Relaxed crystal structures

La8Pb5Sb (I-4), relaxed in r2SCAN+rVV10:
{"group": "I-4", "cell": {"a": 9.839, "c": 9.819}, "sites": [["La", "8g", 0.0691, 0.3199, 0.945], ["La", "8g", 0.0709, 0.1816, 0.3049], ["Pb", "2a", 0, 0, 0], ["Pb", "8g", 0.1251, 0.2491, 0.6251], ["Sb", "2c", 0, 0.5, 0.25]]}

La4SbO4Cl2 (I4/mmm), relaxed in r2SCAN+rVV10:
{"group": "I4/mmm", "cell": {"a": 4.068, "c": 27.817}, "sites": [["Sb", "2a", 0, 0, 0], ["La", "4e", 0, 0, 0.4188], ["La", "4e", 0, 0, 0.169], ["O", "8g", 0, 0.5, 0.1248], ["Cl", "4e", 0, 0, 0.2829]]}

La3SbHO2Cl (P4/nmm), relaxed in r2SCAN+rVV10:
{"group": "P4/nmm", "origin": 2, "cell": {"a": 4.144, "c": 19.217}, "sites": [["H", "2a", 0.75, 0.25, 0], ["La", "2c", 0.25, 0.25, 0.0651], ["Sb", "2c", 0.25, 0.25, 0.8546], ["La", "2c", 0.25, 0.25, 0.2612], ["O", "4f", 0.75, 0.25, 0.3225], ["La", "2c", 0.25, 0.25, 0.6154], ["Cl", "2c", 0.25, 0.25, 0.4534]]}

La3RuSbSiO2Cl (P4/nmm), relaxed in r2SCAN+rVV10:
{"group": "P4/nmm", "origin": 2, "cell": {"a": 4.179, "c": 21.589}, "sites": [["Ru", "2a", 0.75, 0.25, 0], ["Si", "2c", 0.25, 0.25, 0.9496], ["La", "2c", 0.25, 0.25, 0.1151], ["Sb", "2c", 0.25, 0.25, 0.8104], ["La", "2c", 0.25, 0.25, 0.2896], ["O", "4f", 0.75, 0.25, 0.3434], ["La", "2c", 0.25, 0.25, 0.602], ["Cl", "2c", 0.25, 0.25, 0.4589]]}

La3RuSbSiO2Br (P4/nmm), relaxed in r2SCAN+rVV10:
{"group": "P4/nmm", "origin": 2, "cell": {"a": 4.189, "c": 22.079}, "sites": [["Ru", "2a", 0.75, 0.25, 0], ["Si", "2c", 0.25, 0.25, 0.9509], ["La", "2c", 0.25, 0.25, 0.1122], ["Sb", "2c", 0.25, 0.25, 0.8151], ["La", "2c", 0.25, 0.25, 0.2826], ["O", "4f", 0.75, 0.25, 0.335], ["La", "2c", 0.25, 0.25, 0.6117], ["Br", "2c", 0.25, 0.25, 0.455]]}

La3RuSbSiO2Br (P4/nmm), relaxed in r2SCAN:
{"group": "P4/nmm", "origin": 2, "cell": {"a": 4.201, "c": 22.345}, "sites": [["Ru", "2a", 0.75, 0.25, 0], ["Si", "2c", 0.25, 0.25, 0.9518], ["La", "2c", 0.25, 0.25, 0.1117], ["Sb", "2c", 0.25, 0.25, 0.8163], ["La", "2c", 0.25, 0.25, 0.2821], ["O", "4f", 0.75, 0.25, 0.3339], ["La", "2c", 0.25, 0.25, 0.6134], ["Br", "2c", 0.25, 0.25, 0.4537]]}

La3OsSbSiO2Br (P4/nmm), relaxed in r2SCAN+rVV10:
{"group": "P4/nmm", "origin": 2, "cell": {"a": 4.196, "c": 22.014}, "sites": [["Os", "2a", 0.75, 0.25, 0], ["Si", "2c", 0.25, 0.25, 0.9493], ["La", "2c", 0.25, 0.25, 0.1122], ["Sb", "2c", 0.25, 0.25, 0.815], ["La", "2c", 0.25, 0.25, 0.2826], ["O", "4f", 0.75, 0.25, 0.335], ["La", "2c", 0.25, 0.25, 0.6117], ["Br", "2c", 0.25, 0.25, 0.455]]}

La5Os2Si2Sb2O3Br (P4/nmm), relaxed in r2SCAN+rVV10:
{"group": "P4/nmm", "origin": 2, "cell": {"a": 4.203, "c": 36.708}, "sites": [["O", "2a", 0.75, 0.25, 0], ["La", "2c", 0.25, 0.25, 0.0313], ["Sb", "2c", 0.25, 0.25, 0.9102], ["La", "2c", 0.25, 0.25, 0.1334], ["Si", "2c", 0.25, 0.25, 0.8297], ["Os", "4f", 0.75, 0.25, 0.2006], ["Si", "2c", 0.25, 0.25, 0.2309], ["La", "2c", 0.25, 0.25, 0.7322], ["Sb", "2c", 0.25, 0.25, 0.3114], ["La", "2c", 0.25, 0.25, 0.6301], ["O", "4f", 0.75, 0.25, 0.4013], ["La", "2c", 0.25, 0.25, 0.4331], ["Br", "2c", 0.25, 0.25, 0.5269]]}

La4Os2Si2SbO2Br (P4/nmm), relaxed in r2SCAN+rVV10:
{"group": "P4/nmm", "origin": 2, "cell": {"a": 4.22, "c": 28.805}, "sites": [["La", "2c", 0.25, 0.25, 0.043], ["Si", "2c", 0.25, 0.25, 0.9188], ["Os", "4f", 0.75, 0.25, 0.1223], ["Si", "2c", 0.25, 0.25, 0.161], ["La", "2c", 0.25, 0.25, 0.7935], ["Sb", "2c", 0.25, 0.25, 0.261], ["La", "2c", 0.25, 0.25, 0.6648], ["O", "4f", 0.75, 0.25, 0.3749], ["La", "2c", 0.25, 0.25, 0.4152], ["Br", "2c", 0.25, 0.25, 0.534]]}

La5Re2Si2Sb2O3Br (P4/nmm), relaxed in r2SCAN+rVV10:
{"group": "P4/nmm", "origin": 2, "cell": {"a": 4.21, "c": 36.758}, "sites": [["O", "2a", 0.75, 0.25, 0], ["La", "2c", 0.25, 0.25, 0.0312], ["Sb", "2c", 0.25, 0.25, 0.9105], ["La", "2c", 0.25, 0.25, 0.1318], ["Si", "2c", 0.25, 0.25, 0.8313], ["Re", "4f", 0.75, 0.25, 0.2008], ["Si", "2c", 0.25, 0.25, 0.2329], ["La", "2c", 0.25, 0.25, 0.7302], ["Sb", "2c", 0.25, 0.25, 0.3121], ["La", "2c", 0.25, 0.25, 0.6295], ["O", "4f", 0.75, 0.25, 0.4016], ["La", "2c", 0.25, 0.25, 0.4334], ["Br", "2c", 0.25, 0.25, 0.5268]]}

La5Os2Si2Sb2O3Br (P4mm), relaxed in r2SCAN+rVV10:
{"group": "P4mm", "cell": {"a": 4.171, "c": 37.64}, "sites": [["La", "1a", 0, 0, 0], ["Si", "1b", 0.5, 0.5, 0.0364], ["Os", "2c", 0.5, 0, 0.0672], ["Si", "1a", 0, 0, 0.0974], ["La", "1b", 0.5, 0.5, 0.1327], ["Sb", "1a", 0, 0, 0.1746], ["La", "1b", 0.5, 0.5, 0.2324], ["O", "2c", 0.5, 0, 0.2629], ["La", "1a", 0, 0, 0.2949], ["Br", "1b", 0.5, 0.5, 0.3331], ["Br", "1a", 0, 0, 0.3865], ["La", "1b", 0.5, 0.5, 0.427], ["O", "2c", 0.5, 0, 0.4578], ["La", "1a", 0, 0, 0.4893], ["Sb", "1b", 0.5, 0.5, 0.5475], ["La", "1a", 0, 0, 0.605], ["O", "2c", 0.5, 0, 0.6367], ["La", "1b", 0.5, 0.5, 0.6667], ["Sb", "1a", 0, 0, 0.7277], ["La", "1b", 0.5, 0.5, 0.7694], ["Sb", "1a", 0, 0, 0.824], ["La", "1b", 0.5, 0.5, 0.8672], ["Si", "1a", 0, 0, 0.9017], ["Os", "2c", 0.5, 0, 0.9321], ["Si", "1b", 0.5, 0.5, 0.963]]}

La5Os2Si2Sb2O3Br (Amm2), relaxed in r2SCAN+rVV10:
{"group": "Amm2", "cell": {"a": 4.174, "b": 4.193, "c": 75.563}, "sites": [["Sb", "2a", 0, 0, 0], ["La", "2b", 0.5, 0, 0.5195], ["Si", "2a", 0, 0, 0.0376], ["Os", "2b", 0.5, 0, 0.0524], ["Os", "2a", 0, 0, 0.5524], ["Si", "2b", 0.5, 0, 0.5676], ["La", "2a", 0, 0, 0.0858], ["Si", "2b", 0.5, 0, 0.6041], ["Os", "2b", 0.5, 0, 0.1193], ["Os", "2a", 0, 0, 0.6194], ["Si", "2a", 0, 0, 0.1343], ["La", "2b", 0.5, 0, 0.6518], ["Sb", "2a", 0, 0, 0.1726], ["La", "2b", 0.5, 0, 0.7014], ["O", "2b", 0.5, 0, 0.2165], ["O", "2a", 0, 0, 0.7165], ["La", "2a", 0, 0, 0.2324], ["Br", "2b", 0.5, 0, 0.7513], ["Br", "2a", 0, 0, 0.2777], ["La", "2b", 0.5, 0, 0.7978], ["O", "2b", 0.5, 0, 0.3131], ["O", "2a", 0, 0, 0.8131], ["La", "2a", 0, 0, 0.3287], ["Sb", "2b", 0.5, 0, 0.8576], ["La", "2a", 0, 0, 0.3863], ["O", "2b", 0.5, 0, 0.402], ["O", "2a", 0, 0, 0.902], ["La", "2b", 0.5, 0, 0.9169], ["Sb", "2a", 0, 0, 0.4475], ["La", "2b", 0.5, 0, 0.9671]]}
